Relaxed surfaces of Mg3Ni5Pt (R-3m)

Miller indices refer to the conventional cell with roughly a = 4.8 Å, c = 36.7 Å. A slab's termination, or an adsorbate's site, needn't be the most stable one. Unless it was free, the lattice is the bulk crystal's, which may come from another functional.

A (0001) slab (6 Mg, 10 Ni and 2 Pt atoms, net moment 4.4 μB), relaxed in r2SCAN with the first 6 atoms held:
18
Lattice="4.7814 0 0 -2.3907 4.1408 0 0 0 24.9536" pbc="T T F"
Ni 1.227 0.709 10.998
Ni 3.554 0.709 10.998
Ni 2.391 2.723 10.998
Mg 0 2.761 12.605
Pt 0 0 13.088
Mg 2.391 1.38 13.688
Ni 0 1.385 7.215
Ni -1.191 3.448 7.215
Ni 1.191 3.448 7.215
Mg 2.391 1.38 8.422
Ni 0 0 9.1
Mg 0 2.761 9.561
Ni 0 1.382 15.192
Ni -1.194 3.45 15.192
Ni 1.194 3.45 15.192
Mg 2.391 1.38 16.689
Pt 0 2.761 17.303
Mg 0 0 17.712

A (0001) slab (12 Mg, 20 Ni and 4 Pt atoms, net moment 8.4 μB), relaxed in r2SCAN with the first 16 atoms held:
36
Lattice="4.7814 0 0 0 8.2816 0 0 0 26.5599" pbc="T T F"
Mg 0 2.761 11.265
Mg 2.391 6.901 11.265
Pt 0 0 11.865
Pt 2.391 4.141 11.865
Mg 2.391 1.38 12.349
Mg 0 5.521 12.349
Ni 0 1.417 13.955
Ni 1.163 3.432 13.955
Ni 3.618 3.432 13.955
Ni 2.391 5.558 13.955
Ni 1.227 7.573 13.955
Ni 3.554 7.573 13.955
Mg 2.391 1.38 15.352
Mg 0 5.521 15.352
Ni 0 0 15.874
Ni 2.391 4.141 15.874
Mg 0 0.027 7.278
Pt 2.391 1.247 7.684
Pt 0 5.643 7.695
Mg 0 2.865 8.212
Mg 2.391 6.778 8.201
Ni 2.391 2.757 9.735
Ni 1.191 0.707 9.781
Ni 3.59 0.707 9.781
Ni 1.182 4.825 9.776
Ni 3.599 4.825 9.776
Ni 0 6.894 9.808
Mg 0 2.763 16.336
Mg 2.391 6.902 16.527
Ni 1.199 0.733 17.762
Ni 3.583 0.733 17.762
Ni 2.391 2.759 17.812
Ni 1.174 4.809 17.767
Ni 3.607 4.809 17.767
Ni 0 6.891 17.751
Mg 0 2.75 19.112

A (10-11) slab (18 Mg, 30 Ni and 6 Pt atoms, net moment 12.2 μB), relaxed in r2SCAN with the first 18 atoms held:
54
Lattice="4.7814 0 0 -2.3907 12.3175 0 0 0 26.0891" pbc="T T F"
Mg 0 7.892 11.275
Ni 2.391 6.391 11.444
Mg 0 4.89 11.613
Mg 2.391 12.108 12.188
Ni 0 10.716 12.308
Mg 2.391 9.124 12.525
Ni 1.163 2.292 12.582
Ni 3.618 2.292 12.582
Pt 2.391 4.448 13.052
Ni 2.391 0.464 13.501
Ni -1.195 6.623 13.501
Ni 1.195 6.623 13.501
Pt 0 8.797 13.951
Ni -1.227 10.954 14.421
Ni 1.227 10.954 14.421
Mg 0 4.122 14.478
Ni 2.391 2.53 14.695
Mg 0 1.138 14.814
Mg 2.391 7.41 7.242
Ni 0 6.078 7.386
Mg 2.391 4.37 7.577
Mg 0 11.743 8.093
Ni 2.391 10.222 8.231
Mg 0 8.69 8.437
Ni 1.25 1.871 8.551
Ni 3.531 1.871 8.551
Pt 0 4.019 8.88
Ni 0 0.02 9.337
Ni 1.204 6.17 9.378
Ni 3.577 6.17 9.378
Pt 2.391 8.343 9.856
Ni -1.165 10.516 10.278
Ni 1.165 10.516 10.278
Mg 2.391 3.66 10.374
Ni 0 2.107 10.571
Mg 2.391 0.689 10.71
Mg 2.391 8.379 15.385
Ni 0 6.875 15.567
Mg 2.391 5.371 15.71
Mg 2.391 0.222 16.288
Ni 2.391 11.163 16.419
Ni 1.23 2.754 16.712
Ni 3.551 2.754 16.712
Mg 0 9.512 16.789
Pt 0 4.922 17.185
Ni 0 0.92 17.621
Ni -1.218 7.068 17.564
Ni 1.218 7.068 17.564
Pt 2.391 9.211 17.943
Ni -1.162 11.386 18.44
Ni 1.162 11.386 18.44
Mg 2.391 4.615 18.518
Ni 0 2.971 18.741
Mg 2.391 1.523 18.889

A (01-12) slab (18 Mg, 30 Ni and 6 Pt atoms, net moment 12.3 μB), relaxed in r2SCAN with the first 24 atoms held:
54
Lattice="4.7814 0 0 0 12.5474 0 0 0 26.6428" pbc="T T F"
Ni 2.391 0.649 11.087
Mg 2.391 7.59 11.199
Ni 1.195 4.907 11.302
Ni 3.586 4.907 11.302
Mg 0 2.224 11.404
Ni 0 9.165 11.517
Mg 2.391 10.519 11.86
Pt 0 6.814 12.439
Mg 2.391 2.978 12.989
Ni 1.227 0.206 13.052
Ni 3.554 0.206 13.052
Ni 0 4.452 13.321
Ni 0 10.725 13.321
Ni 1.227 8.697 13.591
Ni 3.554 8.697 13.591
Mg 2.391 5.925 13.654
Pt 0 2.089 14.203
Mg 2.391 10.931 14.783
Ni 0 12.286 15.126
Mg 0 6.679 15.239
Ni 1.195 3.996 15.341
Ni 3.586 3.996 15.341
Mg 2.391 1.313 15.443
Ni 2.391 8.254 15.556
Mg 0 8.551 7.306
Ni 2.391 10.026 7.548
Mg 0 11.502 7.88
Pt 2.391 7.67 8.47
Mg 0 3.775 8.995
Ni 1.14 1.11 9.107
Ni 3.641 1.11 9.107
Ni 2.391 5.422 9.327
Ni 2.391 11.655 9.26
Ni 1.171 9.605 9.538
Ni 3.61 9.605 9.538
Mg 0 6.822 9.649
Pt 2.391 3.024 10.126
Mg 0 11.833 10.755
Mg 0 9.608 15.881
Pt 2.391 5.895 16.476
Mg 0 2.113 17.001
Ni 1.161 11.839 17.105
Ni 3.621 11.839 17.105
Ni 2.391 3.576 17.358
Ni 2.391 9.793 17.376
Ni 1.141 7.791 17.533
Ni 3.641 7.791 17.533
Mg 0 5.093 17.802
Pt 2.391 1.177 18.222
Mg 0 9.955 18.772
Ni 2.391 11.378 19.09
Ni 1.153 3.023 19.278
Ni 3.628 3.023 19.278
Mg 0 0.434 19.406

A (01-18) slab (24 Mg, 40 Ni and 8 Pt atoms, net moment 17.5 μB), relaxed in r2SCAN with the first 27 atoms held:
72
Lattice="4.7814 0 0 0 16.4847 0 0 0 26.4557" pbc="T T F"
Ni 1.163 0.717 11.012
Ni 3.618 0.717 11.012
Ni 0 5.866 11.035
Pt 0 8.367 11.383
Mg 2.391 14.634 11.46
Ni 2.391 2.616 11.772
Ni 0 10.859 11.772
Mg 2.391 7.083 12.084
Pt 0 13.35 12.161
Ni 1.163 4.516 12.531
Ni 3.618 4.516 12.531
Ni 0 15.852 12.508
Mg 2.391 11.98 12.784
Mg 0 2.08 13.147
Ni 1.195 9.472 13.309
Ni 3.586 9.472 13.309
Mg 2.391 0.379 13.472
Mg 0 6.963 13.834
Ni 2.391 3.092 14.11
Ni 1.227 14.428 14.087
Ni 3.554 14.428 14.087
Pt 2.391 5.593 14.457
Mg 0 11.86 14.535
Ni 2.391 8.085 14.846
Ni 0 16.327 14.846
Mg 0 4.309 15.158
Pt 2.391 10.577 15.235
Ni 1.156 15.032 7.284
Ni 3.626 15.032 7.284
Mg 2.391 5.943 7.45
Mg 0 12.559 7.739
Ni 1.198 3.543 8.027
Ni 3.583 3.543 8.027
Ni 2.391 8.681 8.097
Mg 0 0.979 8.262
Pt 2.391 11.086 8.383
Ni 0 5.371 8.746
Ni 2.391 13.6 8.698
Mg 0 9.736 8.893
Pt 2.391 16.138 9.091
Ni 2.391 2.134 9.422
Ni 1.22 7.287 9.453
Ni 3.562 7.287 9.453
Mg 0 14.799 9.726
Mg 2.391 4.84 10.103
Ni 1.186 12.256 10.236
Ni 3.595 12.256 10.236
Mg 0 3.13 10.402
Mg 2.391 9.723 10.74
Ni 1.218 1.756 15.629
Ni 3.563 1.756 15.629
Ni 2.391 13.071 15.563
Mg 0 9.212 15.886
Mg 2.391 15.803 16.191
Ni 1.199 6.667 16.388
Ni 3.582 6.667 16.388
Mg 0 14.109 16.511
Mg 2.391 4.146 16.893
Ni 0 0.347 17.202
Ni 1.169 11.668 17.158
Ni 3.613 11.668 17.158
Pt 0 2.892 17.517
Mg 2.391 9.266 17.728
Ni 0 5.286 17.873
Ni 2.391 13.584 17.856
Mg 2.391 1.44 18.226
Pt 0 7.837 18.266
Ni 0 10.258 18.51
Ni 1.193 15.412 18.583
Ni 3.589 15.412 18.583
Mg 2.391 6.535 18.789
Mg 0 13.003 19.157

A (0 1 -1 11) slab (24 Mg, 40 Ni and 8 Pt atoms, net moment 18.2 μB), relaxed in r2SCAN with the first 27 atoms held:
72
Lattice="4.7814 0 0 2.3907 19.5022 0 0 0 24.6889" pbc="T T F"
Pt 4.781 10.699 10.536
Ni 2.391 0.261 10.843
Mg 2.391 9.247 10.935
Ni 1.195 6.687 11.058
Ni 3.586 6.687 11.058
Ni 2.391 16.439 11.058
Mg 4.781 4.127 11.182
Ni 4.781 13.114 11.273
Pt 2.391 2.676 11.581
Mg 4.781 1.298 12.07
Ni 3.618 18.195 12.108
Ni 5.945 18.195 12.108
Mg 4.781 15.692 12.331
Ni 2.391 5.076 12.358
Mg 2.391 13.962 12.384
Mg 4.781 8.853 12.645
Ni 3.554 11.459 12.608
Ni 6.009 11.459 12.608
Pt 2.391 7.475 13.135
Ni 2.391 16.54 13.442
Mg 4.781 6.024 13.534
Ni 1.195 3.464 13.657
Ni 3.586 3.464 13.657
Ni 4.781 13.215 13.657
Mg 2.391 0.904 13.78
Ni 2.391 9.89 13.872
Pt 2.391 18.955 14.18
Mg 4.781 0.895 7.321
Ni 2.391 11.522 7.34
Mg 4.781 15.378 7.476
Ni 3.583 17.933 7.516
Ni 5.98 17.933 7.516
Pt 2.391 13.854 7.96
Mg 4.781 12.439 8.223
Ni 4.781 3.506 8.392
Ni 2.391 0.133 8.502
Ni 1.22 9.945 8.526
Ni 3.561 9.945 8.526
Mg 2.391 7.417 8.581
Ni 2.391 16.304 8.648
Pt 4.781 5.841 9.032
Mg 2.391 4.44 9.348
Ni 1.171 1.919 9.514
Ni 3.61 1.919 9.514
Ni 4.781 8.27 9.694
Mg 4.781 17.171 9.809
Mg 2.391 18.897 9.76
Mg 2.391 12.091 10.038
Ni 3.612 14.681 9.999
Ni 5.951 14.681 9.999
Ni 3.554 14.971 14.712
Ni 6.009 14.971 14.712
Mg 4.781 17.568 14.658
Mg 2.391 12.484 14.903
Ni 4.781 1.866 15.038
Mg 4.781 10.77 14.956
Ni 1.171 8.24 15.203
Ni 3.61 8.24 15.203
Mg 2.391 5.727 15.369
Pt 4.781 4.317 15.681
Mg 2.391 2.763 16.103
Ni 4.781 13.386 16.088
Ni 1.236 0.193 16.174
Ni 3.546 0.193 16.174
Ni 2.391 10.027 16.212
Ni 4.781 6.652 16.323
Mg 2.391 17.214 16.464
Pt 4.781 15.856 16.71
Ni 3.588 11.732 17.2
Ni 5.975 11.732 17.2
Mg 2.391 14.295 17.22
Mg 4.781 9.266 17.393

A (11-29) slab (30 Mg, 50 Ni and 10 Pt atoms, net moment 21.7 μB), relaxed in r2SCAN with the first 27 atoms held:
90
Lattice="8.2816 0 0 -1.3803 14.1864 0 0 0 24.5723" pbc="T T F"
Mg 5.521 3.759 10.457
Mg 4.141 8.494 10.461
Mg 2.761 13.245 10.473
Ni 1.343 4.965 11.163
Ni 0 9.798 11.224
Ni 0.037 0.444 11.285
Mg 4.141 1.649 11.991
Mg 5.521 6.35 11.975
Mg 4.141 11.101 11.988
Ni 3.469 4.344 12.222
Ni 7.61 4.376 12.167
Pt 2.761 6.768 12.22
Ni 6.901 2.1 12.256
Ni 2.07 9.193 12.256
Ni 6.211 9.193 12.256
Pt 1.38 11.619 12.291
Ni 0.672 14.043 12.289
Ni 4.812 14.01 12.344
Mg 1.38 2.551 12.52
Mg 0 7.286 12.523
Mg 6.901 12.036 12.536
Ni 5.484 3.756 13.226
Ni 4.141 8.589 13.287
Ni 2.798 13.422 13.348
Mg 1.38 5.142 14.038
Mg 0 0.441 14.054
Mg 0 9.892 14.051
Ni 0.01 2.848 7.335
Mg 4.234 4.039 7.882
Mg 5.46 8.859 7.911
Mg 4.036 13.597 7.922
Ni -0.635 6.803 8.118
Ni 2.014 2.234 8.214
Ni 6.941 4.492 8.232
Ni 3.419 6.792 8.172
Pt 2.738 9.135 8.213
Ni 2.047 11.615 8.205
Ni 6.307 11.608 8.159
Ni 6.267 2.249 8.277
Mg 1.366 4.957 8.336
Pt 1.356 13.945 8.268
Mg 0.05 0.327 8.382
Mg 0.049 9.721 8.357
Ni 5.496 6.205 9.009
Ni 4.176 1.625 9.123
Ni 4.157 11.038 9.063
Mg 1.377 7.545 9.916
Mg 0.003 12.322 9.938
Mg 0.022 2.863 9.961
Ni 3.472 5.589 10.088
Pt 6.895 8.001 10.145
Ni 6.196 1.061 10.222
Ni 2.787 3.321 10.167
Ni 7.612 5.574 10.166
Ni 2.078 10.449 10.209
Ni 6.208 10.403 10.173
Pt 5.532 12.844 10.175
Ni 2.064 1.054 10.291
Ni 3.452 3.145 14.223
Ni 2.734 0.878 14.339
Ni 7.604 3.141 14.292
Pt 6.911 5.548 14.319
Ni 2.079 7.95 14.297
Ni 6.218 7.981 14.322
Ni 4.812 12.811 14.345
Pt 5.526 10.379 14.379
Ni 0.666 12.795 14.424
Mg 5.498 1.344 14.554
Mg 4.141 6.061 14.567
Mg 2.768 10.839 14.6
Ni 1.328 2.542 15.371
Ni -0.001 7.361 15.421
Ni 6.923 12.179 15.508
Ni 7.525 1.958 16.241
Mg 5.478 3.893 16.156
Mg 4.095 8.655 16.193
Mg 2.771 13.429 16.174
Ni 3.488 1.954 16.3
Pt 2.761 4.399 16.275
Ni 2.115 6.814 16.323
Ni 6.129 6.779 16.333
Pt 1.389 9.259 16.287
Ni 0.719 11.598 16.343
Ni 5.481 13.898 16.278
Ni 4.772 11.591 16.396
Mg 1.282 0.155 16.634
Mg 0.111 4.834 16.602
Mg 6.963 9.495 16.608
Ni 5.501 1.345 17.175
Ni 4.168 6.154 17.222

A (01-15) slab (18 Mg, 30 Ni and 6 Pt atoms, net moment 12.8 μB), relaxed in r2SCAN with the first 23 atoms held:
54
Lattice="4.7814 0 0 2.3907 14.0515 0 0 0 25.4661" pbc="T T F"
Ni 1.227 1.863 10.767
Ni 3.554 1.863 10.767
Ni 4.781 3.883 11.092
Ni 3.586 10.909 11.092
Ni 5.977 10.909 11.092
Ni 1.227 5.903 11.417
Ni 3.554 5.903 11.417
Mg 2.391 13.508 11.765
Mg 2.391 8.576 12.154
Ni 2.391 0.873 12.522
Mg 2.391 3.66 12.551
Pt 4.781 12.408 12.73
Ni 4.781 9.892 12.896
Pt 4.781 7.375 13.061
Mg 4.781 2.072 13.24
Ni 4.781 4.858 13.269
Mg 2.391 11.208 13.638
Mg 2.391 6.276 14.026
Ni 3.554 13.881 14.374
Ni 6.009 13.881 14.374
Ni 2.391 1.849 14.699
Ni 3.586 8.875 14.699
Ni 5.977 8.875 14.699
Ni 1.194 3.903 7.276
Ni 3.587 3.903 7.276
Ni 2.391 5.886 7.612
Ni 3.626 7.908 7.92
Ni 5.937 7.908 7.92
Mg 2.391 1.585 8.166
Mg 4.781 10.494 8.577
Ni 4.781 2.872 8.935
Mg 4.781 5.692 8.855
Pt 4.781 0.333 9.185
Pt 2.391 9.454 9.428
Ni 2.391 11.985 9.361
Mg 2.391 4.112 9.666
Ni 2.391 6.899 9.685
Mg 4.781 13.262 10.035
Mg 4.781 8.274 10.417
Ni 1.163 3.877 15.04
Ni 3.619 3.877 15.04
Mg 4.781 11.466 15.343
Mg 4.781 6.554 15.735
Mg 4.781 1.658 16.146
Ni 2.391 12.863 16.094
Pt 2.391 10.452 16.253
Ni 2.391 7.926 16.517
Pt 2.391 5.338 16.669
Mg 2.391 0.052 16.774
Ni 2.391 2.82 16.829
Mg 4.781 9.129 17.23
Mg 4.781 4.316 17.612
Ni 3.629 6.825 18.185
Ni 5.934 6.825 18.185

A (10-14) slab (18 Mg, 30 Ni and 6 Pt atoms, net moment 13 μB), relaxed in r2SCAN with the first 20 atoms held:
54
Lattice="4.7814 0 0 0 13.4275 0 0 0 25.5255" pbc="T T F"
Mg 2.391 2.983 10.816
Ni 2.391 5.987 10.935
Mg 0 12.101 11.246
Ni 0 1.606 11.437
Ni 2.391 8.32 11.437
Mg 0 4.539 11.629
Ni 2.391 10.652 11.94
Mg 2.391 0.229 12.059
Mg 0 9.363 12.481
Ni 1.163 6.862 12.873
Ni 3.618 6.862 12.873
Pt 2.391 4.665 13.086
Ni 1.195 2.457 13.325
Ni 3.586 2.457 13.325
Pt 0 0.249 13.564
Ni 1.227 11.48 13.777
Ni 3.554 11.48 13.777
Mg 2.391 8.979 14.169
Mg 0 4.686 14.591
Ni 0 7.69 14.709
Ni 0 4.428 7.258
Mg 2.391 10.341 7.591
Ni 2.391 13.187 7.705
Ni 0 6.693 7.844
Mg 2.391 2.805 7.933
Ni 0 8.969 8.159
Mg 0 12.043 8.306
Mg 2.391 7.581 8.631
Ni 1.234 5.158 9.103
Ni 3.547 5.158 9.103
Pt 0 2.968 9.314
Ni 1.203 0.787 9.52
Ni 3.578 0.787 9.52
Pt 2.391 11.989 9.809
Ni 1.17 9.768 9.982
Ni 3.611 9.768 9.982
Mg 0 7.288 10.403
Mg 2.391 0.403 15.02
Ni 2.391 3.353 15.202
Ni 0 10.013 15.214
Mg 2.391 6.245 15.345
Ni 0 12.341 15.703
Mg 0 1.913 16.034
Mg 2.391 11.074 16.202
Ni 1.249 8.549 16.631
Ni 3.533 8.549 16.631
Pt 0 6.355 16.869
Ni 1.213 4.201 17.043
Ni 3.568 4.201 17.043
Pt 2.391 1.927 17.232
Ni 1.185 13.154 17.486
Ni 3.597 13.154 17.486
Mg 0 10.639 17.819
Mg 2.391 6.491 18.145

A (11-20) slab (30 Mg, 50 Ni and 10 Pt atoms, net moment 20.9 μB), relaxed in r2SCAN with the first 24 atoms held:
90
Lattice="8.2816 0 0 2.7605 12.2399 0 0 0 26.3377" pbc="T T F"
Ni 4.849 1.919 11.941
Ni 6.193 10.321 11.941
Ni 0.709 1.919 12.006
Ni 3.451 6.12 11.974
Ni 7.591 6.12 11.974
Ni 10.333 10.321 12.006
Ni 4.141 0 13.169
Mg 6.901 0.522 13.169
Ni 2.723 1.919 13.169
Mg 6.901 3.525 13.169
Pt 4.141 4.009 13.169
Mg 1.38 4.609 13.169
Ni 5.521 6.12 13.169
Mg 9.662 7.631 13.169
Pt 6.901 8.231 13.169
Mg 4.141 8.714 13.169
Ni 8.319 10.321 13.169
Mg 4.141 11.717 13.169
Ni 0.709 1.919 14.332
Ni 10.333 10.321 14.332
Ni 4.849 1.919 14.396
Ni 3.451 6.12 14.364
Ni 7.591 6.12 14.364
Ni 6.193 10.321 14.396
Ni 4.797 1.918 7.313
Ni 7.664 6.084 7.291
Ni 3.378 6.156 7.291
Ni 6.245 10.322 7.313
Mg 6.826 0.494 8.408
Mg 6.809 3.594 8.367
Pt 4.086 4.052 8.424
Mg 1.405 4.569 8.353
Ni 5.521 6.12 8.377
Mg 9.637 7.671 8.353
Pt 6.956 8.187 8.424
Mg 4.233 8.646 8.367
Mg 4.216 11.746 8.408
Ni 4.141 0 8.472
Ni 2.73 1.928 8.514
Ni 8.312 10.312 8.514
Ni 0.669 1.931 9.49
Ni 10.373 10.309 9.49
Ni 4.853 1.958 9.627
Ni 7.603 6.045 9.574
Ni 3.439 6.195 9.574
Ni 6.189 10.282 9.627
Ni 0 0 10.734
Mg 2.756 0.529 10.802
Ni 6.865 1.924 10.774
Mg 2.75 3.534 10.781
Pt 8.29 3.998 10.78
Mg 5.502 4.623 10.782
Ni 1.38 6.12 10.805
Mg 5.54 7.617 10.782
Pt 2.752 8.242 10.78
Mg 8.292 8.706 10.781
Ni 4.177 10.316 10.774
Mg 8.286 11.711 10.802
Mg 2.755 0.522 15.538
Mg 2.771 3.503 15.513
Mg 5.515 4.626 15.525
Mg 5.527 7.614 15.525
Mg 8.271 8.737 15.513
Mg 8.287 11.718 15.538
Ni 0 0 15.604
Ni 6.869 1.916 15.551
Pt 8.29 4 15.556
Ni 1.38 6.12 15.598
Pt 2.752 8.239 15.556
Ni 4.173 10.324 15.551
Ni 4.85 1.923 16.706
Ni 6.192 10.317 16.706
Ni 7.615 6.035 16.833
Ni 3.427 6.205 16.833
Ni 0.666 1.93 16.853
Ni 10.376 10.31 16.853
Ni 2.732 1.942 17.824
Pt 4.141 4.054 17.814
Ni 5.521 6.12 17.827
Pt 6.901 8.186 17.814
Ni 8.31 10.298 17.824
Ni 4.141 0 17.882
Mg 6.822 0.478 17.937
Mg 6.817 3.54 17.887
Mg 1.488 4.536 17.852
Mg 9.554 7.704 17.852
Mg 4.226 8.699 17.887
Mg 4.22 11.762 17.937
Ni 4.796 1.946 19.017
Ni 6.246 10.294 19.017

A (11-26) slab (30 Mg, 50 Ni and 10 Pt atoms, net moment 21.1 μB), relaxed in r2SCAN with the first 35 atoms held:
90
Lattice="8.2816 0 0 2.7605 13.1407 0 0 0 26.1524" pbc="T T F"
Mg 4.141 3.768 11.029
Ni 3.451 0.916 11.199
Ni 7.591 0.916 11.199
Mg 5.521 11.205 11.368
Pt 2.761 11.656 11.544
Ni 8.319 5.264 11.614
Mg 8.282 12.215 11.762
Ni 3.469 9.262 11.927
Ni 7.61 9.286 11.867
Mg 4.141 6.565 12.122
Ni 1.38 0.481 12.312
Ni 6.901 7.052 12.312
Mg 9.662 7.538 12.502
Ni 2.052 4.841 12.697
Ni 6.193 4.817 12.757
Mg 5.521 1.888 12.862
Ni 5.484 8.839 13.01
Pt 2.761 2.447 13.08
Mg 8.282 2.898 13.256
Ni 3.451 0.046 13.425
Ni 7.591 0.046 13.425
Mg 9.662 10.335 13.595
Ni 4.178 4.394 13.84
Pt 6.901 10.786 13.771
Mg 4.141 11.345 13.989
Ni 3.469 8.416 14.094
Ni 7.61 8.393 14.154
Mg 8.282 5.695 14.349
Ni 2.761 6.182 14.539
Ni 8.282 12.752 14.539
Mg 5.521 6.668 14.729
Ni 6.193 3.971 14.924
Ni 2.052 3.947 14.984
Mg 1.38 1.018 15.088
Ni 9.625 7.969 15.237
Ni 8.292 7.005 7.347
Ni 7.571 10.93 7.554
Mg 4.237 8.206 7.757
Ni 6.896 8.726 8.006
Mg 9.61 9.241 8.085
Ni 2.019 6.557 8.302
Ni 6.266 6.521 8.37
Mg 5.415 3.71 8.456
Pt 2.725 4.114 8.749
Ni 5.493 10.519 8.66
Mg 8.335 4.677 8.755
Ni 7.684 1.808 9.009
Ni 3.434 1.822 9.057
Mg 9.582 12.188 9.134
Ni 4.174 6.068 9.322
Pt 6.862 12.531 9.343
Mg 4.184 13.06 9.455
Ni 3.444 10.189 9.593
Ni 7.619 10.135 9.721
Mg 8.296 7.418 9.944
Ni 5.54 1.371 9.993
Ni 2.788 7.94 10.048
Mg 5.521 8.391 10.315
Ni 2.059 5.708 10.54
Ni 6.196 5.69 10.478
Mg 1.388 2.753 10.646
Pt 6.919 3.32 10.812
Ni 9.637 9.712 10.784
Pt 6.895 1.56 15.329
Mg 4.151 2.056 15.478
Ni 6.22 12.291 15.634
Ni 10.354 12.331 15.655
Mg 5.527 9.456 15.773
Pt 2.777 9.916 16.027
Ni 8.298 3.499 16.148
Mg 8.267 10.508 16.18
Ni 7.61 7.53 16.31
Ni 3.43 7.51 16.423
Mg 4.165 4.854 16.665
Ni 6.848 5.316 16.737
Ni 4.137 11.912 16.813
Mg 1.296 5.733 16.985
Ni 2.095 3.065 17.066
Ni 6.156 3.06 17.143
Mg 5.481 0.163 17.407
Pt 2.774 0.765 17.39
Ni 5.476 7.176 17.36
Mg 8.341 1.046 17.674
Ni 6.261 11.527 17.823
Ni 10.271 11.45 17.822
Mg 9.566 8.622 17.981
Pt 6.858 9.131 18.117
Mg 4.249 9.709 18.342
Ni 7.539 6.737 18.474
Ni 8.311 10.98 18.797

A (1 0 -1 10) slab (24 Mg, 40 Ni and 8 Pt atoms, net moment 18 μB), relaxed in r2SCAN with the first 26 atoms held:
72
Lattice="4.7814 0 0 0 18.448 0 0 0 25.2045" pbc="T T F"
Ni 1.227 5.312 10.683
Ni 3.554 5.312 10.683
Mg 0 7.774 11
Ni 2.391 11.487 11.029
Pt 0 14.912 11.272
Ni 2.391 9.154 11.524
Ni 2.391 18.378 11.524
Pt 0 3.395 11.777
Ni 2.391 6.82 12.02
Mg 0 10.533 12.049
Ni 1.227 12.995 12.366
Ni 3.554 12.995 12.366
Mg 2.391 15.624 12.55
Mg 0 17.375 12.655
Ni 1.195 1.479 12.898
Ni 3.586 1.479 12.898
Mg 2.391 4.03 13.141
Mg 0 5.782 13.246
Ni 1.163 8.411 13.431
Ni 3.618 8.411 13.431
Mg 2.391 10.872 13.747
Ni 0 14.586 13.776
Pt 2.391 18.01 14.019
Ni 0 3.028 14.272
Ni 0 12.252 14.272
Pt 2.391 6.494 14.524
Mg 0 11.084 7.395
Ni 1.171 13.705 7.552
Ni 3.61 13.705 7.552
Mg 2.391 16.128 7.751
Mg 0 18.03 7.888
Ni 1.179 2.168 8.091
Ni 3.603 2.168 8.091
Mg 2.391 4.626 8.23
Ni 0 8.333 8.408
Pt 2.391 11.829 8.532
Ni 0 15.29 8.747
Ni 0 6.1 8.848
Pt 2.391 0.232 8.979
Mg 2.391 7.489 9.228
Ni 0 3.745 9.269
Ni 1.169 9.903 9.605
Ni 3.612 9.903 9.605
Mg 0 12.523 9.866
Mg 2.391 14.24 9.965
Ni 1.195 16.816 10.154
Ni 3.587 16.816 10.154
Mg 0 0.953 10.412
Mg 2.391 2.689 10.507
Ni 0 9.903 14.767
Mg 2.391 13.606 14.806
Ni 1.159 16.088 15.123
Ni 3.623 16.088 15.123
Mg 0 0.246 15.298
Mg 2.391 1.988 15.363
Ni 1.197 4.588 15.684
Ni 3.585 4.588 15.684
Mg 0 7.055 15.973
Mg 2.391 8.932 16.096
Ni 1.202 11.468 16.2
Ni 3.579 11.468 16.2
Ni 2.391 17.659 16.534
Mg 0 13.907 16.559
Pt 0 2.646 16.725
Ni 2.391 15.303 16.948
Ni 2.391 6.229 16.957
Pt 0 9.414 17.14
Ni 2.391 13.071 17.365
Mg 0 16.771 17.58
Ni 1.215 0.783 17.73
Ni 3.566 0.783 17.73
Mg 2.391 3.405 17.826

A (10-17) slab (24 Mg, 40 Ni and 8 Pt atoms, net moment 16.5 μB), relaxed in r2SCAN with the first 26 atoms held:
72
Lattice="4.7814 0 0 -2.3907 15.5938 0 0 0 26.9859" pbc="T T F"
Mg 2.391 3.622 11.458
Pt 0 9.881 11.793
Mg 0 14.329 11.8
Mg 0 5.328 11.87
Ni 0 2.385 12.483
Ni 0 0 12.559
Ni -1.195 7.797 12.559
Ni 1.195 7.797 12.559
Ni 2.391 13.209 12.636
Mg 2.391 10.265 13.249
Mg 2.391 1.265 13.319
Pt 2.391 5.713 13.326
Mg 0 11.971 13.66
Ni 1.163 3.633 14.064
Ni 3.618 3.633 14.064
Ni 0 9.08 14.185
Ni -1.163 14.527 14.305
Ni 1.163 14.527 14.305
Mg 0 6.188 14.709
Mg 0 1.3 15.05
Pt 2.391 12.447 15.044
Mg 2.391 7.894 15.121
Ni 2.391 4.95 15.733
Ni 2.391 2.566 15.81
Ni -1.195 10.363 15.81
Ni 1.195 10.363 15.81
Mg 0 6.742 7.369
Ni 0 3.81 7.748
Ni -1.213 14.172 7.67
Ni 1.213 14.172 7.67
Ni -1.175 9.317 7.932
Ni 1.175 9.317 7.932
Mg 0 0.962 8.25
Mg 2.391 11.781 8.394
Mg 2.391 2.831 8.625
Pt 2.391 7.313 8.598
Ni 0 15.466 9.207
Ni 1.191 5.228 9.277
Ni 3.59 5.228 9.277
Ni 0 13.047 9.323
Ni 0 10.669 9.381
Mg 0 7.73 10.044
Pt 0 3.137 10.07
Mg 2.391 14.275 10.066
Mg 2.391 9.461 10.388
Ni 1.222 1.068 10.819
Ni 3.559 1.068 10.819
Ni 2.391 6.488 10.94
Ni -1.231 11.96 11.048
Ni 1.231 11.96 11.048
Ni 2.391 0.179 15.895
Mg 0 12.823 16.503
Mg 0 3.829 16.57
Pt 0 8.311 16.598
Mg 2.391 14.532 16.86
Ni 1.227 6.198 17.338
Ni 3.554 6.198 17.338
Ni 2.391 11.69 17.403
Ni 1.168 1.474 17.572
Ni 3.613 1.474 17.572
Mg 2.391 8.772 17.948
Mg 2.391 3.767 18.347
Pt 0 14.964 18.292
Mg 0 10.476 18.507
Ni 0 2.812 19.031
Ni 0 5.096 19.002
Ni 0 7.49 18.956
Ni -1.214 12.939 18.994
Ni 1.214 12.939 18.994
Mg 2.391 15.505 19.537
Pt 2.391 10.781 19.672
Mg 2.391 6.361 19.763
